Relaxed crystal structures

Na3YBr6 (P21/c), relaxed in r2SCAN+rVV10:
{"group": "P2_1/c", "cell": {"a": 7.054, "b": 7.65, "c": 12.652, "beta": 122.91}, "sites": [["Na", "2a", 0, 0, 0], ["Na", "4e", 0.2036, 0.0959, 0.7419], ["Y", "2d", 0.5, 0, 0.5], ["Br", "4e", 0.107, 0.1787, 0.4301], ["Br", "4e", 0.2565, 0.6881, 0.4222], ["Br", "4e", 0.4076, 0.0585, 0.2575]]}

Cs2NaYBr6 (Fm-3m), relaxed in r2SCAN+rVV10:
{"group": "Fm-3m", "cell": {"a": 11.212}, "sites": [["Cs", "8c", 0.25, 0.25, 0.25], ["Na", "4b", 0.5, 0.5, 0.5], ["Y", "4a", 0, 0, 0], ["Br", "24e", 0.2468, 0, 0]]}

Na3YBr6 (P-31c), relaxed in r2SCAN+rVV10:
{"group": "P-31c", "cell": {"a": 7.25, "c": 13.342}, "sites": [["Y", "2c", "1/3", "2/3", 0.25], ["Na", "2a", 0, 0, 0.25], ["Na", "4f", "1/3", "2/3", 0.533], ["Br", "12i", 0.3148, 0.3495, 0.3755]]}

Na3YBr6 (P-31c), relaxed in r2SCAN+rVV10:
{"group": "P-31c", "cell": {"a": 7.147, "c": 13.236}, "sites": [["Y", "2a", 0, 0, 0.25], ["Na", "2c", "1/3", "2/3", 0.25], ["Na", "4f", "1/3", "2/3", 0.5197], ["Br", "12i", 0.311, 0.3263, 0.3736]]}

Na3YBr6 (C2/m), relaxed in r2SCAN+rVV10:
{"group": "C2/m", "cell": {"a": 7.18, "b": 12.391, "c": 7.06, "beta": 109.88}, "sites": [["Y", "2a", 0, 0, 0], ["Na", "2d", 0, 0.5, 0.5], ["Na", "4h", 0, 0.1709, 0.5], ["Br", "4i", 0.7621, 0, 0.2407], ["Br", "8j", 0.2405, 0.1599, 0.2447]]}

Na3YBr6 (C2/m), relaxed in r2SCAN+rVV10:
{"group": "C2/m", "cell": {"a": 7.148, "b": 12.566, "c": 7.04, "beta": 108.52}, "sites": [["Y", "2a", 0, 0, 0], ["Na", "2d", 0, 0.5, 0.5], ["Na", "4g", 0, 0.3311, 0], ["Br", "4i", 0.7527, 0, 0.2381], ["Br", "8j", 0.236, 0.1577, 0.2424]]}

Na3YBr6 (Fddd), relaxed in r2SCAN+rVV10:
{"group": "Fddd", "origin": 2, "cell": {"a": 8.301, "b": 11.591, "c": 24.991}, "sites": [["Y", "8a", 0.125, 0.125, 0.125], ["Na", "8b", 0.125, 0.125, 0.625], ["Na", "16g", 0.125, 0.125, 0.2917], ["Br", "16f", 0.125, 0.3662, 0.125], ["Br", "32h", 0.3642, 0.1247, 0.2042]]}

Na3YIBr5 (Fdd2), relaxed in r2SCAN+rVV10:
{"group": "Fdd2", "cell": {"a": 25.342, "b": 8.379, "c": 11.95}, "sites": [["Y", "8a", 0, 0, 0], ["Na", "8a", 0, 0, 0.5179], ["Na", "16b", 0.1636, 0.0102, 0.0048], ["I", "8a", 0, 0, 0.2525], ["Br", "8a", 0, 0, 0.7661], ["Br", "16b", 0.0775, 0.2404, 1.0088], ["Br", "16b", 0.0787, 0.7659, 0.9995]]}
